Relaxed structures from a DFT study of the aqueous equilibrium [Hf(H2O)8]⁴⁺ + Cl⁻ ⇌ [HfCl(H2O)7]³⁺ + H2O

They can include metastable forms and fragments. Learned potentials proposed many of the starting structures.

A dissolved species (1 Cl, 14 H, 1 Hf and 7 O atoms, charge +3, singlet), relaxed in B3LYP-D4 in a continuum of water:
23
pbc="F F F"
Hf 0.035 -0.333 0.091
Cl 0.787 -2.563 0.872
O 1.374 0.116 1.869
O -1.257 -0.458 1.937
O -1.947 -1.176 -0.423
O 0.462 -1.512 -1.785
O -0.41 1.78 0.681
O 1.895 0.527 -0.733
O -0.746 0.773 -1.746
H 2.08 -0.504 2.119
H 1.713 1.016 2.02
H -0.823 -0.251 2.784
H -2.118 -0.002 1.947
H -2.505 -1.676 0.197
H -2.138 -1.501 -1.32
H 1.12 -2.226 -1.817
H 0.44 -1.08 -2.656
H -0.412 2.076 1.607
H -0.086 2.519 0.137
H 2.051 0.594 -1.691
H 2.353 1.27 -0.304
H -0.206 1.508 -2.089
H -1.66 1.103 -1.698

A dissolved species (1 Cl, 16 H, 1 Hf and 8 O atoms, charge +3, singlet), relaxed in B3LYP-D4 in a continuum of water:
26
pbc="F F F"
Hf 0.229 0.042 0.007
Cl 2.908 0.521 0.085
O -1.044 -0.823 1.721
O -1.462 1.487 0.58
O 1.296 -1.713 0.932
O 0.674 2.071 -0.859
O -0.814 -1.894 -0.652
O 1.21 -0.725 -1.872
O -1.149 0.432 -1.794
O 0.77 1.069 1.937
H -1.152 -0.321 2.547
H -1.905 -1.226 1.519
H -1.612 2.292 0.055
H -2.337 1.134 0.814
H 2.255 -1.637 1.08
H 0.898 -2.089 1.736
H 1.605 2.342 -0.938
H 0.222 2.3 -1.69
H -1.733 -1.867 -0.966
H -0.717 -2.707 -0.127
H 2.18 -0.683 -1.93
H 0.927 -1.603 -2.181
H -1.01 -0.059 -2.621
H -2.11 0.498 -1.661
H 1.689 1.37 2.051
H 0.181 1.788 2.228

A dissolved species (1 Cl, 12 H, 1 Hf and 6 O atoms, charge +3, singlet), relaxed in B3LYP-D4 in a continuum of water:
20
pbc="F F F"
Hf -0.367 0.152 0.071
Cl -2.392 1.22 0.808
O -0.504 -1.332 1.686
O -1.163 -1.702 -0.785
O 0.658 1.062 1.821
O 1.582 -0.717 -0.435
O -1.049 0.555 -2.006
O 0.658 1.979 -0.572
H 1.626 0.985 1.896
H -0.626 0.087 -2.749
H -0.89 -2.601 -0.53
H 2.413 -0.214 -0.479
H 1.163 2.56 0.023
H -0.016 -1.287 2.526
H -1.64 -1.761 -1.631
H 0.299 1.048 2.726
H -1.258 1.454 -2.318
H 0.89 2.2 -1.491
H 1.799 -1.66 -0.33
H -1.181 -2.027 1.768

A dissolved species (1 Cl, 14 H, 1 Hf and 7 O atoms, charge +3, singlet), relaxed in B3LYP-D4 in a continuum of water:
23
pbc="F F F"
Hf 0.122 0.306 -0.161
Cl 1.314 2.012 -1.501
O -1.376 -1.341 -0.201
O -1.573 1.029 -1.484
O -0.015 -0.619 1.937
O 1.84 -1.051 -0.021
O 1.492 1.35 1.291
O 0.358 -0.7 -2.186
O -1.136 1.709 0.994
H -1.899 -1.567 -0.99
H -1.266 -2.153 0.323
H -1.546 0.718 -2.406
H -2.494 0.915 -1.188
H -0.87 -0.556 2.397
H 0.306 -1.528 2.067
H 2.031 -1.785 -0.628
H 2.427 -1.122 0.751
H 2.273 1.86 1.021
H 1.672 0.938 2.153
H 0.158 -1.648 -2.279
H 1.135 -0.518 -2.741
H -0.844 2.01 1.872
H -2.109 1.74 0.982

A dissolved species with 12 outer waters (1 Cl, 38 H, 1 Hf and 19 O atoms, charge +3, singlet), relaxed in B3LYP-D4 in a continuum of water:
59
pbc="F F F"
Hf 0.901 -1.139 -0.25
Cl 2.071 -3.384 -0.589
O 2.46 -1.355 1.452
O -0.143 -1.973 1.487
O -0.839 -2.316 -1.049
O 1.124 -1.368 -2.547
O 0.711 0.594 1.115
O 2.605 0.06 -0.873
O -0.457 0.336 -1.21
H 3.027 -2.137 1.349
H 3.067 -0.583 1.575
H 0.014 -1.637 2.433
H -1.077 -2.227 1.452
H -1.632 -2.547 -0.493
H -1.216 -1.983 -1.9
H 1.755 -2.055 -2.815
H 1.387 -0.537 -3.016
H -0.101 0.745 1.667
H 1.27 1.412 1.183
H 2.585 0.561 -1.732
H 3.237 0.472 -0.222
H -0.169 1.279 -1.361
H -0.959 0.044 -2.02
O 1.759 4.586 -0.521
H 2.558 4.889 -0.984
H 1.285 5.399 -0.278
O -0.06 -1.058 3.902
H -0.594 -0.264 3.67
H 0.796 -0.714 4.201
O -3.027 -2.714 0.451
H -3.761 -3.014 -0.107
H -3.033 -3.293 1.258
O -1.496 0.926 2.625
H -2.149 0.656 1.93
H -1.731 1.829 2.886
O -1.967 -0.841 -3.033
H -1.895 -0.815 -3.998
H -2.891 -0.564 -2.794
O 2.019 1.098 -3.228
H 1.406 1.824 -2.958
H 2.584 1.439 -3.938
O -2.872 0.073 0.428
H -2.05 0.193 -0.088
H -2.952 -0.903 0.533
O 2.161 2.813 1.517
H 2.048 3.508 0.824
H 1.942 3.233 2.363
O 0.288 2.774 -1.97
H 0.786 3.45 -1.448
H -0.422 3.255 -2.423
O 3.99 0.881 1.212
H 3.517 1.718 1.438
H 4.942 1.042 1.295
O -4.339 -0.072 -1.98
H -4.685 0.782 -2.281
H -3.956 0.102 -1.091
O -2.881 -4.2 2.7
H -2.021 -4.646 2.761
H -2.919 -3.637 3.49

A dissolved species with 12 outer waters (1 Cl, 38 H, 1 Hf and 19 O atoms, charge +3, singlet), relaxed in B3LYP-D4 in a continuum of water:
59
pbc="F F F"
Hf 0.062 -1.135 -0.032
Cl 0.661 -3.262 1.271
O 1.6 -0.534 1.542
O -1.105 -0.658 1.776
O -1.928 -2.044 -0.219
O 0.513 -2.741 -1.638
O -0.099 1.072 0.005
O 1.969 -0.603 -1.084
O -0.81 -0.522 -1.986
H 2.123 -1.26 1.917
H 2.223 0.201 1.305
H -0.686 -0.183 2.548
H -1.987 -0.226 1.609
H -2.416 -2.468 0.547
H -2.125 -2.553 -1.043
H 0.953 -3.53 -1.281
H -0.297 -3.068 -2.105
H 0.151 1.59 0.822
H 0.31 1.577 -0.742
H 1.859 -0.379 -2.049
H 2.432 0.168 -0.687
H -0.184 -0.126 -2.649
H -1.626 0.056 -1.909
O 1.911 0.252 -6.066
H 2.626 -0.382 -6.241
H 1.182 -0.042 -6.635
O 1.399 2.543 -1.74
H 2.146 2.422 -1.117
H 1.254 3.5 -1.8
O 0.796 2.5 2.064
H 0.513 1.945 2.833
H 0.401 3.375 2.201
O -2.228 1.43 5.427
H -3.043 0.962 5.184
H -2.452 2.37 5.341
O -3.045 0.851 -1.623
H -2.986 1.8 -1.81
H -3.211 0.79 -0.655
O 1.225 0.397 -3.428
H 1.476 0.346 -4.383
H 1.356 1.318 -3.116
O 2.929 1.562 0.483
H 2.369 2.128 1.056
H 3.872 1.751 0.715
O -1.955 -3.446 -2.539
H -2.32 -3.058 -3.351
H -2.219 -4.38 -2.553
O 5.535 2.058 1.115
H 5.988 2.61 0.457
H 6.069 1.249 1.163
O -0.134 0.69 3.868
H 0.503 0.224 4.432
H -0.883 0.961 4.46
O -3.433 0.52 1.148
H -3.614 1.345 1.627
H -4.201 -0.047 1.327
O -3.285 -3.087 1.785
H -3.226 -4.055 1.838
H -2.903 -2.772 2.62
